Relaxed structures: ZnTe/InAs0.5P0.5 on InAs0.3125P0.6875(110)

Each layer is strained to the substrate's lattice, and an alloy is one quasirandom cell.

Bulk InAs0.5P0.5, strained in its (110) plane (8 As, 16 In and 8 P atoms), relaxed in r2SCAN+rVV10:
32
Lattice="8.4117 0 0 0 11.896 0 0 0 8.4996" pbc="T T T"
In 4.254 0.002 1.111
As 2.119 4.481 1.079
As 6.293 4.477 1.077
In 4.209 6.05 1.064
In 8.41 6.003 1.112
As 2.118 10.379 1.077
P 6.293 10.375 1.078
In 8.363 11.851 1.064
P 4.223 1.457 3.204
As 8.397 1.46 3.203
In 2.152 2.931 3.19
In 6.261 2.979 3.236
P 4.221 7.455 3.202
P 8.397 7.46 3.203
In 2.105 8.881 3.235
In 6.306 8.927 3.19
As 2.117 4.484 5.297
P 6.292 4.483 5.296
In 4.253 6.003 5.31
In 8.364 5.956 5.264
P 2.119 10.382 5.296
P 6.294 10.379 5.298
In 8.41 11.804 5.31
In 4.209 11.85 5.265
As 4.222 1.453 7.423
As 8.395 1.457 7.421
In 2.105 2.979 7.436
In 6.306 3.027 7.388
P 4.222 7.453 7.422
As 8.397 7.454 7.423
In 2.151 8.927 7.389
In 6.262 8.973 7.435

A superlattice of the two layers (16 As, 32 In, 16 P, 32 Te and 32 Zn atoms), relaxed in r2SCAN:
128
Lattice="8.4117 0 0 0 11.896 0 0 0 34.5291" pbc="T T T"
Zn 4.209 6.122 0.926
Zn 4.21 0.113 1.035
Zn 8.408 0.108 1.047
Zn 8.41 6.066 1.015
Te 2.119 4.529 1.146
Te 6.294 4.524 1.134
Te 2.107 10.446 1.143
Te 6.305 10.443 1.15
Te 4.205 7.433 3.242
Te 0.002 1.51 3.28
Te 4.205 1.499 3.281
Zn 2.11 3.04 3.312
Zn 6.303 3.034 3.307
Te 0.002 7.438 3.277
Zn 2.106 8.966 3.313
Zn 6.306 8.959 3.315
Zn 0 0.066 5.472
Zn 4.206 0.062 5.476
Te 2.104 4.482 5.496
Te 6.308 4.481 5.489
Zn 0 6.011 5.478
Zn 4.206 6.013 5.451
Te 2.102 10.427 5.487
Te 6.31 10.427 5.488
Te 4.206 1.503 7.67
Te 8.411 1.506 7.666
Zn 2.104 3.035 7.682
Zn 6.307 3.037 7.68
Te 4.206 7.454 7.653
Te 8.411 7.456 7.67
Zn 2.104 8.985 7.678
Zn 6.307 8.988 7.682
Zn 4.206 0.063 9.862
Zn 8.411 0.061 9.854
Te 2.104 4.485 9.866
Te 6.307 4.484 9.865
Zn 4.206 6.017 9.85
Zn 8.411 6.013 9.86
Te 2.103 10.428 9.866
Te 6.308 10.427 9.875
Te 4.204 1.511 12.047
Te 8.411 1.515 12.034
Te 4.205 7.457 12.043
Te 8.41 7.457 12.048
Zn 2.103 3.047 12.059
Zn 6.306 3.043 12.057
Zn 2.102 8.988 12.058
Zn 6.307 8.988 12.072
Zn 4.209 0.048 14.22
Zn 8.406 0.054 14.201
Zn 4.208 6.006 14.226
Zn 8.406 6.011 14.233
Te 2.1 4.481 14.255
Te 6.308 4.476 14.253
Te 2.1 10.424 14.25
Te 6.309 10.414 14.278
Te 4.209 1.53 16.39
Te 8.405 1.533 16.371
Te 4.217 7.497 16.389
Te 8.395 7.501 16.398
Zn 2.103 3.092 16.497
Zn 6.305 3.102 16.505
Zn 2.105 9.036 16.497
Zn 6.3 9.086 16.582
As 2.11 4.39 18.527
As 6.301 4.387 18.549
As 2.113 10.31 18.543
P 6.297 10.32 18.557
In -0.001 5.886 18.739
In 4.206 5.904 18.741
In 4.246 11.794 18.718
In 8.37 11.761 18.671
P 4.223 1.422 20.746
In 2.15 2.895 20.673
In 6.263 2.948 20.738
P 8.397 7.428 20.749
In 2.103 8.857 20.73
In 6.307 8.899 20.688
As 8.396 1.428 20.752
P 4.22 7.429 20.768
As 2.118 4.439 22.798
P 6.291 4.443 22.812
In 8.365 5.917 22.807
P 2.119 10.338 22.813
P 6.294 10.336 22.812
In 4.208 11.811 22.806
In 4.25 5.966 22.867
In 8.411 11.762 22.852
In 2.104 2.941 24.944
In 6.307 2.988 24.903
In 2.151 8.889 24.909
As 4.222 1.415 24.96
As 8.396 1.417 24.962
P 4.222 7.415 24.971
As 8.4 7.412 24.963
In 6.266 8.932 24.95
As 2.12 4.436 27.094
As 6.295 4.434 27.096
In 4.21 6.008 27.109
As 2.118 10.342 27.097
P 6.294 10.338 27.089
In 8.363 11.816 27.111
In 4.255 11.859 27.149
In 0 5.961 27.153
P 4.227 1.41 29.247
In 2.154 2.883 29.201
P 4.221 7.416 29.243
P 8.397 7.418 29.242
In 6.307 8.89 29.195
As 8.398 1.412 29.261
In 6.265 2.937 29.252
In 2.105 8.845 29.251
As 2.117 4.449 31.299
P 6.293 4.449 31.308
In 8.367 5.923 31.314
P 2.119 10.348 31.315
P 6.296 10.348 31.296
In 4.208 11.822 31.331
In 4.249 5.968 31.358
In 0.001 11.774 31.394
In 6.309 2.912 33.325
In 2.144 8.818 33.335
In 6.273 8.835 33.333
In 2.104 2.874 33.371
As 4.219 1.382 33.513
As 8.4 1.385 33.536
P 4.215 7.375 33.492
As 8.406 7.359 33.508
